Relaxed structures: Fm-3m Al(111) on Pmmn Cu3Al(001)

6 cells of Al(111) on 2 of Cu3Al(001), with [1-21] along [010]; the film is strained by +4.6% and −1.0% in the plane and −1.1% along its normal. The learned potential PET-MAD placed the film on the substrate, for up to three pairs of terminations. DFT then relaxed up to 6 Å on each side of the interface, with the rest of the substrate held and the rest of the film rigid, and the same atoms of each slab alone.

The interface (Al48Cu36), relaxed in r2SCAN+rVV10:
84
Lattice="0 5.0961 0 -8.3503 0 0 0 0 38.4" pbc="T T F"
Cu -6.264 1.264 6.721
Cu -2.089 1.264 6.721
Cu -6.265 3.83 6.72
Cu -2.089 3.83 6.72
Al -4.176 2.549 7.243
Al -0.001 2.549 7.243
Cu -4.175 5.094 7.322
Cu 0 5.094 7.322
Al -6.261 0 8.864
Al -2.086 0 8.864
Cu -6.263 2.547 8.878
Cu -2.087 2.547 8.878
Cu -4.175 1.281 9.569
Cu 0 1.281 9.569
Cu -4.176 3.815 9.57
Cu -0.001 3.815 9.57
Cu -6.263 1.276 11.049
Cu -2.087 1.276 11.049
Cu -6.263 3.819 11.048
Cu -2.088 3.819 11.048
Cu -4.175 0 11.778
Cu 0 0 11.778
Al -4.175 2.548 11.791
Al 0 2.548 11.791
Al -6.263 0 13.244
Al -2.088 0 13.244
Cu -6.263 2.548 13.257
Cu -2.088 2.548 13.257
Cu -4.176 1.266 14.008
Cu 0 1.27 14.017
Cu -4.176 3.825 14.009
Cu 0 3.822 14.015
Cu -6.266 1.277 15.474
Cu -2.086 1.277 15.474
Cu -6.269 3.814 15.473
Cu -2.083 3.814 15.473
Al -4.176 2.543 16.202
Cu -4.176 5.091 16.215
Cu -0.001 5.091 16.224
Al -0.001 2.542 16.252
Cu -6.277 2.548 17.745
Cu -2.078 2.548 17.744
Al -6.25 5.094 17.68
Al -2.104 5.094 17.68
Cu -4.177 1.285 18.437
Cu -4.177 3.8 18.438
Cu -0.002 1.236 18.5
Cu -0.002 3.849 18.495
Al -5.583 2.58 20.227
Al -2.773 2.58 20.228
Al -6.999 0.041 20.391
Al -1.358 0.041 20.391
Al -4.178 0.022 20.517
Al -0.003 2.58 20.562
Al -6.934 1.764 22.685
Al -4.179 1.792 22.657
Al -1.423 1.764 22.685
Al -5.581 4.295 22.674
Al -2.776 4.295 22.674
Al -0.004 4.339 22.714
Al -5.57 0.905 24.93
Al -2.787 0.905 24.93
Al -0.003 0.905 24.93
Al -6.962 3.453 24.93
Al -4.178 3.453 24.93
Al -1.395 3.453 24.93
Al -6.962 0.056 27.201
Al -4.178 0.056 27.201
Al -1.395 0.056 27.201
Al -5.57 2.604 27.201
Al -2.787 2.604 27.201
Al -0.003 2.604 27.201
Al -6.96 1.715 29.464
Al -4.176 1.715 29.464
Al -1.393 1.715 29.464
Al -5.568 4.263 29.464
Al -2.785 4.263 29.464
Al -0.001 4.263 29.464
Al -5.571 0.845 31.759
Al -2.788 0.845 31.759
Al -0.004 0.845 31.759
Al -6.963 3.393 31.759
Al -4.179 3.393 31.759
Al -1.396 3.393 31.759

The strained slab of Fm-3m Al(111) alone (Al36), relaxed in r2SCAN+rVV10:
36
Lattice="0 5.0961 0 -8.3503 0 0 0 0 25.6" pbc="T T F"
Al -6.962 0.043 7.095
Al -4.179 0.043 7.096
Al -1.395 0.043 7.096
Al -5.571 2.591 7.095
Al -2.787 2.591 7.095
Al -0.004 2.592 7.095
Al -6.963 1.732 9.425
Al -4.18 1.732 9.425
Al -1.396 1.732 9.425
Al -5.572 4.28 9.425
Al -2.788 4.28 9.425
Al -0.004 4.28 9.425
Al -5.573 0.852 11.665
Al -2.789 0.852 11.665
Al -0.006 0.852 11.665
Al -6.964 3.4 11.665
Al -4.181 3.4 11.665
Al -1.397 3.4 11.665
Al -6.964 0.002 13.936
Al -4.181 0.002 13.936
Al -1.397 0.002 13.936
Al -5.573 2.55 13.936
Al -2.789 2.55 13.936
Al -0.006 2.55 13.936
Al -6.962 1.662 16.199
Al -4.179 1.662 16.199
Al -1.395 1.662 16.199
Al -5.571 4.21 16.199
Al -2.787 4.21 16.199
Al -0.004 4.21 16.199
Al -5.574 0.792 18.495
Al -2.79 0.792 18.495
Al -0.007 0.792 18.495
Al -6.965 3.34 18.495
Al -4.182 3.34 18.495
Al -1.399 3.34 18.495

The interface (Al48Cu36), relaxed in r2SCAN+rVV10:
84
Lattice="0 5.0961 0 -8.3503 0 0 0 0 38.4" pbc="T T F"
Cu -6.261 2.546 6.715
Cu -2.086 2.546 6.715
Al -6.263 5.094 6.669
Al -2.088 5.094 6.669
Cu -4.175 1.275 7.315
Cu 0 1.275 7.315
Cu -8.349 3.814 7.315
Cu -4.174 3.814 7.315
Cu -6.264 1.273 8.861
Cu -2.089 1.273 8.861
Cu -6.262 3.821 8.861
Cu -2.087 3.821 8.861
Cu -4.176 5.095 9.546
Cu 0 5.095 9.546
Al -4.176 2.548 9.569
Al -0.001 2.548 9.569
Al -6.263 0 11.054
Al -2.088 0 11.054
Cu -6.263 2.546 11.051
Cu -2.087 2.546 11.051
Cu -4.175 1.27 11.786
Cu 0 1.27 11.786
Cu -4.175 3.826 11.786
Cu 0 3.826 11.786
Cu -6.263 1.278 13.236
Cu -2.088 1.278 13.236
Cu -6.263 3.818 13.236
Cu -2.088 3.818 13.236
Al -4.176 2.546 14.006
Al 0.001 2.546 14.006
Cu -4.174 5.095 13.976
Cu -0.002 5.095 13.976
Al -6.263 0.005 15.447
Al -2.088 5.091 15.449
Cu -2.088 2.528 15.502
Cu -6.263 2.566 15.503
Cu -4.152 1.242 16.217
Cu -0.024 1.242 16.216
Cu -8.328 3.844 16.213
Cu -4.199 3.844 16.213
Cu -6.264 1.278 17.617
Cu -2.089 3.826 17.616
Cu -2.089 1.259 17.887
Cu -6.264 3.874 17.884
Al -8.34 2.548 18.308
Al -4.188 2.548 18.308
Cu -4.158 5.091 18.53
Cu -0.021 5.091 18.53
Al -6.267 1.245 20.063
Al -2.092 3.908 20.064
Al -3.46 1.303 20.554
Al -0.725 1.303 20.553
Al -7.632 3.843 20.554
Al -4.903 3.843 20.552
Al -2.093 0.445 22.755
Al -7.644 0.491 22.764
Al -4.892 0.491 22.764
Al -6.268 2.999 22.785
Al -3.471 3.038 22.763
Al -0.715 3.038 22.763
Al -7.66 2.165 25.023
Al -4.876 2.165 25.023
Al -2.093 2.165 25.023
Al -6.268 4.713 25.023
Al -3.485 4.713 25.023
Al -0.701 4.713 25.023
Al -6.268 1.316 27.295
Al -3.485 1.316 27.295
Al -0.701 1.316 27.295
Al -7.66 3.864 27.295
Al -4.876 3.864 27.295
Al -2.093 3.864 27.295
Al -7.658 0.427 29.558
Al -4.874 0.427 29.558
Al -2.091 0.427 29.558
Al -6.266 2.975 29.558
Al -3.483 2.975 29.558
Al -0.699 2.975 29.558
Al -7.661 2.105 31.853
Al -4.877 2.105 31.853
Al -2.094 2.105 31.853
Al -6.269 4.653 31.853
Al -3.486 4.653 31.853
Al -0.702 4.653 31.853
